Relaxed structures: Pt3Si on Ge(110)

The contact is strained to fit the semiconductor's face, in one or more orientations, and the learned potential PET-MAD chose the terminations. DFT then relaxed each cell, with the semiconductor's middle held.

A periodic cell with two interfaces (Ge104Pt69Si18), relaxed in r2SCAN:
191
Lattice="-8.0266 0 0 -4.0133 -11.3513 0 -0.9548 -1.3606 39.9404" pbc="T T T"
Ge -10.033 -8.514 0
Ge -6.02 -8.514 0
Ge -8.027 -7.095 0
Ge -4.013 -7.095 0
Ge -6.02 -2.838 0
Ge -2.007 -2.838 0
Ge -8.027 -1.419 0
Ge -4.013 -1.419 0
Ge -12.04 -11.351 2.007
Ge -8.027 -11.351 2.007
Ge -10.033 -9.932 2.007
Ge -6.02 -9.932 2.007
Ge -8.027 -5.676 2.007
Ge -4.013 -5.676 2.007
Ge -6.02 -4.257 2.007
Ge -2.007 -4.257 2.007
Ge -10.033 -8.514 4.013
Ge -6.02 -8.514 4.013
Ge -8.027 -7.095 4.013
Ge -4.013 -7.095 4.013
Ge -6.02 -2.838 4.013
Ge -2.007 -2.838 4.013
Ge -8.027 -1.419 4.013
Ge -4.013 -1.419 4.013
Ge -12.04 -11.351 6.02
Ge -8.027 -11.351 6.02
Ge -10.033 -9.932 6.02
Ge -6.02 -9.932 6.02
Ge -8.027 -5.676 6.02
Ge -4.013 -5.676 6.02
Ge -6.02 -4.257 6.02
Ge -2.007 -4.257 6.02
Ge -10.023 -8.445 7.923
Ge -6.079 -8.359 7.937
Ge -2.049 -2.907 8.007
Ge -8.056 -1.494 7.987
Ge -4.048 -1.458 8.002
Ge -8.101 -6.953 8.132
Ge -4.009 -7.039 8.055
Ge -6.038 -2.91 8.119
Ge -6.074 -9.846 9.854
Ge -10.11 -9.28 10.219
Ge -1.918 -4.018 10.2
Ge -3.411 -0.511 10.183
Ge -8.282 -0.736 10.336
Ge -3.977 -6.314 10.453
Ge -8.477 -6.057 10.513
Ge -5.96 -3.591 10.556
Pt -4.136 -9.86 11.45
Pt -8.137 -9.866 11.553
Pt -6.224 -5.831 11.561
Pt -2.063 -1.968 11.627
Pt -10.217 -7.407 11.756
Pt -3.873 -4.192 11.785
Ge -6.131 -8.31 12.036
Pt -7.128 -2.059 12.017
Ge -9.869 -11.365 12.358
Ge -5.894 -11.166 12.881
Ge -7.482 -4.98 13.532
Pt -9.95 -5.186 13.62
Ge -4.656 -2.67 13.562
Ge -4.234 -6.019 13.723
Ge -1.156 -2.809 13.759
Pt -11.735 -11.345 13.94
Pt -3.772 -8.458 13.937
Ge -9.201 -8.126 13.868
Pt -6.386 -7.155 14.285
Pt -7.299 -9.838 14.354
Pt -5.122 -0.503 14.735
Pt -6.832 -2.807 14.766
Pt -8.573 -6.4 15.842
Si -2.631 -4.621 15.841
Pt -4.852 -10.095 16.031
Pt -4.075 -2.76 16.04
Pt -1.274 -1.775 16
Si -7.198 -11.762 16.106
Pt -9.361 -9.258 16.104
Si -3.439 -8.136 16.234
Pt -4.879 -5.578 16.165
Si -7.171 -0.569 16.235
Si -7.107 -8.293 16.277
Si -7.06 -4.589 16.293
Pt -9.264 -11.623 17.601
Pt -2.676 -6.383 17.644
Pt -9.143 -4.065 17.578
Pt -5.299 -7.865 17.703
Pt -6.76 -2.609 17.662
Pt -6.876 -10.221 17.855
Pt -12.267 -11.594 18.429
Pt -10.775 -9.227 18.469
Pt -8.268 -7.778 18.472
Pt -6.667 -5.479 18.513
Pt -4.295 -4.022 18.499
Pt -2.651 -1.708 18.467
Pt -4.39 -6.383 19.945
Pt -8.528 -10.088 20.047
Pt -5.113 -9.371 20.042
Si -10.329 -7.492 20.026
Pt -9.069 -5.51 20.039
Si -6.331 -3.653 19.985
Si -2.509 -3.692 19.985
Pt -8.446 -2.567 20.03
Pt -5.034 -1.717 19.965
Si -10.587 -11.261 20.058
Si -6.434 -11.307 20.076
Si -6.534 -7.502 20.083
Pt -6.596 -5.501 21.496
Pt -12.372 -11.59 21.556
Pt -10.827 -9.214 21.551
Pt -8.319 -7.776 21.637
Pt -4.207 -4.051 21.6
Pt -2.723 -1.706 21.628
Pt -6.644 -2.711 22.236
Pt -9.379 -11.59 22.288
Pt -2.877 -6.424 22.274
Pt -6.941 -10.259 22.367
Pt -5.423 -7.958 22.441
Pt -9.345 -4.013 22.48
Si -7.33 -4.64 23.605
Si -6.602 -12.092 23.797
Si -7.295 -8.274 23.928
Si -3.165 -4.26 23.935
Pt -9.612 -9.27 24.012
Si -3.528 -7.92 24.006
Pt -5.045 -5.637 23.96
Pt -4.465 -2.293 23.962
Pt -8.397 -1.662 23.983
Pt -4.48 -10.148 24.126
Pt -8.795 -6.503 24.077
Si -10.54 -11.541 24.292
Pt -7.187 -10.238 25.228
Pt -9.389 -4.195 25.519
Pt -5.528 -7.946 25.611
Pt -6.491 -3.739 25.556
Pt -3.103 -6.475 25.894
Pt -2.522 -1.487 26.052
Pt -9.61 -10.961 26.359
Ge -8.179 -2.137 26.383
Ge -4.918 -1.927 26.437
Ge -3.938 -10.119 26.581
Ge -8.737 -6.333 26.641
Ge -5.396 -5.658 26.691
Ge -6.751 -9.608 27.524
Ge -2.598 -3.488 27.59
Ge -11.07 -8.105 27.8
Pt -6.891 -7.162 28.19
Pt -5.199 -11.433 28.309
Pt -4.955 -3.707 28.278
Pt -6.805 -1.472 28.294
Pt -9.029 -9.37 28.644
Pt -9.279 -4.888 29.069
Ge -10.943 -10.733 29.527
Ge -4.804 -7.434 29.544
Ge -6.796 -4.9 29.484
Ge -8.847 -2.321 29.477
Ge -7.336 -11.143 29.663
Ge -8.865 -7.202 29.774
Ge -3.617 -5.251 29.79
Ge -4.883 -1.719 29.837
Ge -6.968 -9.935 31.843
Ge -4.953 -8.474 31.825
Ge -10.979 -9.903 31.893
Ge -8.955 -8.467 31.935
Ge -6.948 -4.266 31.906
Ge -8.979 -2.839 31.904
Ge -3.032 -4.19 31.951
Ge -5.018 -2.782 32.012
Ge -10.988 -11.293 33.92
Ge -6.975 -11.293 33.92
Ge -8.981 -7.036 33.92
Ge -4.968 -7.036 33.92
Ge -6.975 -5.617 33.92
Ge -2.962 -5.617 33.92
Ge -4.968 -1.361 33.92
Ge -0.955 -1.361 33.92
Ge -10.988 -9.874 35.927
Ge -6.975 -9.874 35.927
Ge -8.981 -8.455 35.927
Ge -4.968 -8.455 35.927
Ge -6.975 -4.198 35.927
Ge -2.962 -4.198 35.927
Ge -8.981 -2.78 35.927
Ge -4.968 -2.78 35.927
Ge -10.988 -11.293 37.934
Ge -6.975 -11.293 37.934
Ge -8.981 -7.036 37.934
Ge -4.968 -7.036 37.934
Ge -6.975 -5.617 37.934
Ge -2.962 -5.617 37.934
Ge -4.968 -1.361 37.934
Ge -0.955 -1.361 37.934

A periodic cell with two interfaces (Ge49Pt33Si10), relaxed in r2SCAN:
92
Lattice="0 5.6757 0 -8.0266 0 0 -0.1818 1.2078 38.4068" pbc="T T T"
Ge -6.02 2.838 0
Ge -2.007 2.838 0
Ge -4.013 4.257 0
Ge 0 4.257 0
Ge -6.02 1.419 2.007
Ge -2.007 1.419 2.007
Ge -8.027 5.676 2.007
Ge -4.013 5.676 2.007
Ge -6.02 2.838 4.013
Ge -2.007 2.838 4.013
Ge -8.027 4.257 4.013
Ge -4.013 4.257 4.013
Ge -6.02 1.419 6.02
Ge -2.007 1.419 6.02
Ge -8.027 5.676 6.02
Ge -4.013 5.676 6.02
Ge -4.041 4.222 7.942
Ge -6.025 2.781 8.043
Ge -8.017 4.244 8.014
Ge -2.017 2.833 8.084
Ge -4.212 5.308 10.117
Ge -5.776 1.631 10.259
Ge -0.088 5.23 10.287
Ge -2.142 2.186 10.546
Pt -4.29 3.274 11.528
Pt -2.228 5.564 11.528
Pt -7.949 1.7 11.616
Ge -6.638 3.894 11.794
Pt -1.995 3.095 12.996
Ge -3.723 1.074 13.197
Pt -6.464 5.693 13.525
Ge -0.827 5.205 13.618
Si -8.002 2.054 14.1
Pt -5.654 2.599 14.054
Ge -3.554 3.846 14.796
Pt -1.338 0.872 15.647
Pt -1.036 3.649 15.642
Pt -4.304 6.087 15.561
Pt -6.447 4.401 15.936
Si -5.634 2.277 16.594
Pt -3.298 2.649 17.001
Si -8.085 5.363 17.292
Si -3.733 4.92 17.607
Pt -7.801 2.319 17.707
Pt -5.83 6.028 18.083
Pt -1.953 0.591 18.364
Pt -5.325 3.362 18.921
Pt -1.947 3.471 19.192
Pt -7.787 5.059 19.789
Si -3.666 2.08 20.058
Si -7.751 2.715 20.086
Pt -3.728 5.376 20.233
Pt -5.942 1.311 20.731
Pt -1.488 1.327 21.058
Pt -5.901 4.343 21.669
Pt -1.534 4.284 21.954
Pt -3.911 2.497 22.348
Si -7.73 5.726 22.348
Pt -7.583 2.436 22.651
Si -3.767 4.846 22.686
Pt -5.403 6.283 23.788
Pt -2.598 6.353 24.086
Pt -5.783 3.449 24.513
Pt -2.437 3.495 24.54
Pt -7.965 6.105 24.703
Si -8.131 2.835 24.905
Si -4.185 1.886 25.398
Ge -5.813 5.424 26.177
Ge -2.185 5.188 26.38
Pt -1.359 1.844 26.724
Pt -4.166 3.691 26.921
Pt -7.833 4.218 26.909
Pt -4.207 0.969 27.784
Ge -7.789 6.454 28.214
Ge -6.177 2.753 28.286
Ge -2.622 2.703 28.599
Ge -4.215 5.66 30.167
Ge -6.106 4.033 30.41
Ge -8.156 5.39 30.418
Ge -2.262 4.168 30.501
Ge -4.195 1.208 32.387
Ge -0.182 1.208 32.387
Ge -6.202 2.627 32.387
Ge -2.188 2.627 32.387
Ge -6.202 4.046 34.394
Ge -2.188 4.046 34.394
Ge -4.195 5.465 34.394
Ge -0.182 5.465 34.394
Ge -4.195 1.208 36.4
Ge -0.182 1.208 36.4
Ge -6.202 2.627 36.4
Ge -2.188 2.627 36.4

A periodic cell with two interfaces (Ge113Pt84Si24), relaxed in r2SCAN:
221
Lattice="0 5.6757 0 -16.0532 0 0 -2.4441 -0.3842 45.9103" pbc="T T T"
Ge -14.047 2.838 0
Ge -10.033 2.838 0
Ge -6.02 2.838 0
Ge -2.007 2.838 0
Ge -12.04 4.257 0
Ge -8.027 4.257 0
Ge -4.013 4.257 0
Ge 0 4.257 0
Ge -16.053 0 2.007
Ge -12.04 0 2.007
Ge -8.027 0 2.007
Ge -4.013 0 2.007
Ge -14.047 1.419 2.007
Ge -10.033 1.419 2.007
Ge -6.02 1.419 2.007
Ge -2.007 1.419 2.007
Ge -14.047 2.838 4.013
Ge -10.033 2.838 4.013
Ge -6.02 2.838 4.013
Ge -2.007 2.838 4.013
Ge -16.053 4.257 4.013
Ge -12.04 4.257 4.013
Ge -8.027 4.257 4.013
Ge -4.013 4.257 4.013
Ge -16.053 0 6.02
Ge -12.04 0 6.02
Ge -8.027 0 6.02
Ge -4.013 0 6.02
Ge -14.047 1.419 6.02
Ge -10.033 1.419 6.02
Ge -6.02 1.419 6.02
Ge -2.007 1.419 6.02
Ge -14.04 2.849 7.979
Ge -2.033 2.839 7.994
Ge -6.006 2.918 7.989
Ge -16.085 4.215 7.982
Ge -12.011 4.219 8.036
Ge -10.035 2.793 8.1
Ge -8.056 4.287 8.061
Ge -3.993 4.321 8.073
Ge -13.982 1.236 9.788
Ge -16.078 -0.048 9.97
Ge -8.037 0.133 10.013
Ge -5.99 1.496 9.952
Ge -1.969 1.512 10.048
Ge -12.006 5.51 10.128
Ge -4.005 0.035 10.15
Ge -10.13 1.444 10.217
Ge -14.262 2.26 11.934
Ge -5.909 2.967 11.914
Ge -2.13 3.163 12.008
Ge -15.593 4.317 12.032
Ge -7.567 4.731 12.131
Pt -4.131 4.668 12.383
Ge -12.433 4.814 12.569
Ge -10.435 2.124 12.662
Ge -2.894 1.002 13.118
Pt -14.462 0.329 13.456
Ge -6.041 0.395 13.59
Pt -12.632 2.582 13.701
Ge -9.298 4.088 13.702
Pt -4.751 2.47 14.085
Pt -10.878 0.247 14.197
Pt -0.799 3.843 14.156
Ge -16.77 0.694 14.276
Ge -3.173 4.321 14.783
Ge -14.336 1.704 15.532
Ge -9.061 1.251 15.564
Ge -12.094 4.194 15.611
Pt -14.547 4.184 15.667
Ge -6.03 3.661 15.782
Pt -6.797 0.385 15.932
Ge -3.327 1.458 15.869
Pt -8.44 3.582 15.928
Pt -0.88 1.85 16.416
Pt -1.13 4.602 16.868
Pt -4.284 5.133 16.934
Pt -10.935 2.504 17.025
Pt -10.426 5.367 17.082
Pt -14.324 1.462 17.927
Si -15.339 3.705 18.021
Pt -13.042 4.367 18.066
Pt -8.303 1.304 18.192
Pt -6.659 3.791 18.208
Pt -2.984 1.584 18.337
Si -9.105 3.619 18.339
Si -6.046 0.527 18.36
Si -12.044 0.905 18.42
Si -2.771 3.898 18.4
Si -16.763 0.645 18.503
Pt -5.169 2.139 19.825
Pt -10.481 2.204 19.792
Pt -4.448 4.903 19.775
Pt -15.215 5.147 19.88
Pt -9.852 5.149 19.91
Pt -15.801 2.349 20.032
Pt -13.122 2.854 20.548
Pt -12.485 0.038 20.623
Pt -7.153 0.162 20.591
Pt -7.823 3.022 20.624
Pt -2.414 3.061 20.63
Pt -1.804 0.226 20.665
Si -6.278 1.755 22.114
Pt -10.987 3.914 22.143
Si -13.974 4.4 22.141
Si -8.713 4.605 22.147
Pt -14.596 1.06 22.249
Pt -9.315 1.24 22.179
Pt -3.973 1.234 22.175
Si -11.64 1.628 22.16
Si -16.886 1.764 22.228
Pt -16.303 4.088 22.214
Pt -5.681 4.059 22.172
Si -3.397 4.613 22.151
Pt -12.484 0.04 23.74
Pt -7.162 0.231 23.719
Pt -1.804 0.18 23.727
Pt -2.43 3.033 23.665
Pt -7.788 3.054 23.738
Pt -13.083 2.909 23.751
Pt -15.779 2.22 24.487
Pt -10.44 2.238 24.529
Pt -5.099 2.333 24.478
Pt -15.173 5.06 24.527
Pt -9.823 5.083 24.459
Pt -4.481 5.155 24.48
Si -16.737 0.635 26.004
Si -6.02 0.776 26.026
Pt -13.624 1.171 26.021
Pt -2.954 1.294 26.028
Si -14.223 3.462 26.024
Si -3.579 3.602 26.048
Pt -17.315 3.987 26.004
Pt -6.652 4.146 26.034
Si -11.312 0.678 26.095
Pt -8.332 1.236 26.07
Si -8.934 3.551 26.071
Pt -11.927 4.043 26.071
Pt -15.165 4.992 27.549
Pt -4.516 5.203 27.527
Pt -15.792 2.126 27.594
Pt -5.125 2.357 27.568
Pt -10.439 2.257 27.67
Pt -9.793 5.104 27.666
Pt -1.766 0.036 28.302
Pt -12.516 0.123 28.34
Pt -2.357 2.963 28.33
Pt -7.175 0.288 28.448
Pt -13.139 2.937 28.371
Pt -7.775 3.136 28.399
Si -16.73 1.55 29.746
Si -14.255 4.57 29.697
Pt -3.878 1.159 29.776
Si -11.606 1.712 29.846
Si -6.148 1.873 29.883
Pt -5.586 4.256 29.904
Si -3.238 4.53 29.942
Pt -9.189 1.39 30.042
Pt -11.019 4.034 29.989
Si -8.682 4.632 30.018
Pt -14.711 2.386 30.653
Pt -16.413 4.971 30.738
Pt -2.091 2.783 31.125
Pt -13.044 0.245 31.155
Pt -7.324 2.94 31.704
Pt -5.532 0.651 31.932
Pt -2.662 0.051 32.096
Pt -8.344 -0.16 32.235
Pt -10.977 1.94 32.158
Ge -10.894 5.132 32.211
Pt -4.538 3.616 32.392
Ge -15.327 0.654 32.569
Ge -15.62 3.483 32.671
Ge -8.74 1.974 33.447
Ge -6.466 4.57 33.506
Ge -3.914 1.622 33.62
Pt -17.272 1.988 33.592
Pt -13.752 4.64 33.604
Ge -2.568 4.037 33.882
Ge -12.355 2.676 34.072
Pt -10.219 3.819 34.08
Ge -16.579 1.045 35.75
Ge -8.475 1.133 35.842
Ge -14.507 5.331 35.812
Ge -4.441 0.944 35.932
Ge -12.482 1.075 35.932
Ge -6.506 5.307 35.872
Ge -10.455 5.366 35.897
Ge -2.455 5.207 36.042
Ge -16.468 2.395 37.844
Ge -14.505 3.891 37.844
Ge -4.464 2.447 37.877
Ge -12.487 2.5 37.918
Ge -8.475 2.49 37.884
Ge -10.473 3.918 37.883
Ge -6.467 3.879 37.876
Ge -2.422 3.777 37.967
Ge -16.491 1.035 39.89
Ge -12.477 1.035 39.89
Ge -8.464 1.035 39.89
Ge -4.451 1.035 39.89
Ge -14.484 5.291 39.89
Ge -10.471 5.291 39.89
Ge -6.457 5.291 39.89
Ge -2.444 5.291 39.89
Ge -16.491 2.454 41.897
Ge -12.477 2.454 41.897
Ge -8.464 2.454 41.897
Ge -4.451 2.454 41.897
Ge -14.484 3.872 41.897
Ge -10.471 3.872 41.897
Ge -6.457 3.872 41.897
Ge -2.444 3.872 41.897
Ge -16.491 1.035 43.904
Ge -12.477 1.035 43.904
Ge -8.464 1.035 43.904
Ge -4.451 1.035 43.904
Ge -14.484 5.291 43.904
Ge -10.471 5.291 43.904
Ge -6.457 5.291 43.904
Ge -2.444 5.291 43.904

A periodic cell with two interfaces (Ge84Pt47Si12), relaxed in r2SCAN:
143
Lattice="0 5.6757 0 -12.0399 0 0 5.1364 1.8618 40.7051" pbc="T T T"
Ge -10.033 2.838 0
Ge -6.02 2.838 0
Ge -2.007 2.838 0
Ge -8.027 4.257 0
Ge -4.013 4.257 0
Ge 0 4.257 0
Ge -10.033 1.419 2.007
Ge -6.02 1.419 2.007
Ge -2.007 1.419 2.007
Ge -8.027 5.676 2.007
Ge -4.013 5.676 2.007
Ge 0 5.676 2.007
Ge -10.033 2.838 4.013
Ge -6.02 2.838 4.013
Ge -2.007 2.838 4.013
Ge -8.027 4.257 4.013
Ge -4.013 4.257 4.013
Ge 0 4.257 4.013
Ge -10.033 1.419 6.02
Ge -6.02 1.419 6.02
Ge -2.007 1.419 6.02
Ge -8.027 5.676 6.02
Ge -4.013 5.676 6.02
Ge 0 5.676 6.02
Ge -7.964 4.148 7.891
Ge -4.029 4.269 8.019
Ge -5.958 2.773 8.079
Ge -1.998 2.812 8.11
Ge -0.121 4.403 8.125
Ge -9.822 2.321 8.285
Pt -10.086 4.402 9.432
Ge -7.675 5.625 9.875
Ge -4.215 5.842 9.945
Ge -2.077 1.435 10.201
Pt -6.066 1.781 10.287
Ge 0.065 5.742 10.404
Pt -9.741 1.245 10.515
Ge -4.454 3.337 11.354
Pt -8.063 3.761 11.422
Ge -10.444 3.198 11.773
Pt -5.671 5.298 11.985
Pt -2.405 2.536 12.376
Ge -0.701 4.332 12.435
Ge -7.017 1.787 12.721
Ge -8.893 5.801 13.005
Ge -3.968 0.81 13.433
Ge -0.985 0.928 13.573
Pt -7.369 3.968 14.035
Pt -4.241 4.018 14.099
Pt 1.459 3.991 14.116
Pt 1.261 1.147 14.547
Pt -5.655 1.845 15.004
Si -8.877 2.724 15.442
Si -5.925 5.225 15.494
Pt -2.416 5.924 15.519
Si -3.132 2.575 15.589
Pt -8.246 6.151 15.641
Si -0.102 5.077 15.657
Ge 0.388 2.434 16.487
Pt -7.161 3.603 16.867
Pt 1.997 4.364 16.881
Pt -1.643 3.686 17.068
Pt -4.33 4.509 17.063
Pt -6.303 0.9 17.628
Pt -3.654 1.736 17.726
Pt -9.462 1.587 17.833
Pt -0.246 6.084 17.831
Pt 0.455 3.19 19.036
Si -7.793 2.701 19.131
Pt -8.235 5.077 19.064
Si -1.82 1.936 19.189
Pt -5.472 3.217 19.186
Si 1.521 5.327 19.211
Pt -2.427 5.233 19.283
Si -4.817 5.53 19.263
Pt -6.57 1.026 20.485
Pt -0.005 0.98 20.635
Pt -3.816 1.583 20.73
Pt 2.584 2.063 20.69
Pt -1.61 3.295 21.137
Pt -7.202 3.983 21.366
Pt -4.222 4.415 21.381
Pt 2.149 4.894 21.501
Si -0.095 4.752 22.115
Si -5.829 5.511 22.71
Si -0.785 1.68 22.816
Pt -5.581 2.241 22.836
Si -8.953 3.072 22.868
Pt -8.049 6.514 22.862
Pt -2.121 5.341 23.144
Pt -2.875 2.385 23.445
Pt 1.381 1.443 23.579
Pt 1.204 4.246 24.122
Pt -7.232 4.082 24.232
Pt -4.438 4.475 24.379
Ge -4.578 1.144 24.778
Ge 3.097 5.64 25.075
Ge -0.894 5.298 25.278
Ge 1.114 2.34 25.882
Ge -2.591 2.562 25.863
Ge -6.963 2.454 26.024
Pt -2.823 4.719 26.981
Pt 1.117 4.69 27.033
Pt -0.842 1.309 27.108
Pt 3.123 1.315 27.132
Pt -6.968 4.74 27.073
Pt -4.891 1.419 27.169
Ge -4.911 3.757 28.041
Ge -0.844 3.624 28.132
Ge 3.098 3.626 28.105
Ge -2.904 6.582 28.542
Ge 1.147 6.515 28.59
Ge -6.88 6.56 28.607
Ge -4.89 3.322 30.576
Ge -0.887 3.268 30.635
Ge 3.142 3.276 30.612
Ge -6.875 1.896 30.822
Ge -2.904 1.88 30.784
Ge 1.133 1.866 30.808
Ge -4.889 4.682 32.643
Ge 3.136 4.686 32.645
Ge -0.885 4.69 32.651
Ge -6.892 6.078 32.729
Ge -2.892 6.088 32.718
Ge 1.127 6.074 32.733
Ge -6.903 1.862 34.685
Ge -2.89 1.862 34.685
Ge 1.123 1.862 34.685
Ge -4.897 3.281 34.685
Ge -0.884 3.281 34.685
Ge 3.13 3.281 34.685
Ge -4.897 4.7 36.692
Ge -0.884 4.7 36.692
Ge 3.13 4.7 36.692
Ge -6.903 6.119 36.692
Ge -2.89 6.119 36.692
Ge 1.123 6.119 36.692
Ge -6.903 1.862 38.698
Ge -2.89 1.862 38.698
Ge 1.123 1.862 38.698
Ge -4.897 3.281 38.698
Ge -0.884 3.281 38.698
Ge 3.13 3.281 38.698
